Relaxed structures from a DFT study of these cases:
- a (111) superlattice of perovskite SrTiO3 and CaZrO3; 3 and 1 cation planes in turn, stress-free
- perovskite CaZrO3; stress-free

They can include metastable forms, forms that only their symmetry keeps from distorting, and reference structures, such as a clean host or a free molecule. Many lattices were held, and may come from another functional. Learned potentials proposed many of the starting structures, and made any amorphous part.

A crystal, started in the perovskite structure (CaSr3Ti3ZrO12), loosely relaxed in PBEsol with the lattice free:
{"group": "Pc", "cell": {"a": 9.633, "b": 5.557, "c": 9.565, "beta": 109.23}, "sites": [["Ca", "2a", 0.2751, 0.2104, 0.259], ["O", "2a", 0.0357, 0.2585, 0.0438], ["O", "2a", 0.2245, 0.2269, 0.7101], ["O", "2a", 0.2564, 0.4493, 0.4596], ["O", "2a", 0.2867, 0.0264, 0.9955], ["O", "2a", 0.4716, 0.4766, 0.2444], ["O", "2a", 0.4964, 0.0193, 0.7671], ["O", "2a", 0.525, 0.2544, 0.5172], ["O", "2a", 0.7237, 0.2457, 0.225], ["O", "2a", 0.7517, 0.4841, 0.9744], ["O", "2a", 0.7675, 0.0116, 0.4912], ["O", "2a", 0.9625, 0.483, 0.7504], ["O", "2a", 0.9841, 0.0198, 0.2699], ["Sr", "2a", 0.5079, 0.2674, 0.9971], ["Sr", "2a", 0.7436, 0.2355, 0.7458], ["Sr", "2a", 0.9912, 0.2613, 0.4956], ["Ti", "2a", 0.3773, 0.2517, 0.6216], ["Ti", "2a", 0.6283, 0.2478, 0.3734], ["Ti", "2a", 0.8777, 0.2509, 0.1269], ["Zr", "2a", 0.1285, 0.2559, 0.8752]]}

A crystal, started in the perovskite structure (CaSr3Ti3ZrO12), relaxed in PBEsol with the lattice free:
{"group": "R3", "cell": {"a": 5.548, "c": 27.373}, "sites": [["Ca", "3a", 0, 0, 0.2333], ["O", "9b", 0.0006, 0.5401, 0.75], ["O", "9b", 0.0035, 0.4532, 0.0021], ["O", "9b", 0.0947, 0.7476, 0.5807], ["O", "9b", 0.1237, 0.3344, 0.8321], ["Sr", "3a", 0, 0, 0.4931], ["Sr", "3a", 0, 0, 0.7478], ["Sr", "3a", 0, 0, 0.9962], ["Ti", "3a", 0, 0, 0.1191], ["Ti", "3a", 0, 0, 0.3706], ["Ti", "3a", 0, 0, 0.87], ["Zr", "3a", 0, 0, 0.6203]]}

A crystal, started in the perovskite structure (2 Ca, 24 O, 6 Sr, 6 Ti and 2 Zr atoms), relaxed in r2SCAN+rVV10 with the lattice free:
40
Lattice="3.9307 -3.9308 0 3.9589 3.959 7.8897 -3.9306 -3.9306 7.8613" pbc="T T T"
O 2.214 -3.843 1.831
Ti 1.955 -1.984 1.935
O 1.87 0.049 2.144
O 0.096 -2.087 2.195
Sr 0.031 0.021 3.941
Sr 3.896 -0.044 3.876
O 1.851 -5.655 4.007
O 2.164 -2.071 3.969
O -1.717 -3.843 5.762
O 0.058 -1.776 5.78
O 2.174 0.03 5.757
Ti -1.975 -1.984 5.866
Ti 1.941 -1.999 5.852
Ti 1.959 1.951 5.87
O 0.097 -6.018 6.126
O 1.87 -3.881 6.074
O 3.969 -2.093 6.086
O 5.647 -0.037 6.226
Ca 3.759 -0.181 7.669
Sr -0.035 -0.044 7.806
O 2.315 1.707 7.813
O -2.08 -5.655 7.938
Sr 0.031 -3.909 7.872
O -1.767 -2.07 7.9
O 1.846 -1.765 7.88
O 3.903 -1.625 9.557
O 0.058 -5.707 9.71
O 2.174 -3.901 9.688
Ti -1.99 -1.998 9.782
Ti 1.959 -1.98 9.801
Zr 1.97 1.962 9.811
O 0.039 -2.093 10.016
O 1.716 -0.036 10.156
Ca -0.172 -0.181 11.6
O 2.315 -2.223 11.744
O 1.846 -5.696 11.811
Sr 3.962 0.023 11.804
O -0.028 -1.625 13.488
Zr 1.97 -1.969 13.742
Sr 0.032 0.023 15.734

A crystal, started in the perovskite structure (CaSr3Ti3ZrO12), relaxed in LDA with the lattice free:
{"group": "R3", "cell": {"a": 5.499, "c": 27.084}, "sites": [["Ca", "3a", 0, 0, 0.2334], ["O", "9b", 0.0031, 0.4513, 0.002], ["O", "9b", 0.0925, 0.7446, 0.5804], ["O", "9b", 0.1229, 0.335, 0.8319], ["O", "9b", 0.1256, 0.7923, 0.0831], ["Sr", "3a", 0, 0, 0.4932], ["Sr", "3a", 0, 0, 0.7479], ["Sr", "3a", 0, 0, 0.9967], ["Ti", "3a", 0, 0, 0.1195], ["Ti", "3a", 0, 0, 0.371], ["Ti", "3a", 0, 0, 0.8703], ["Zr", "3a", 0, 0, 0.6204]]}
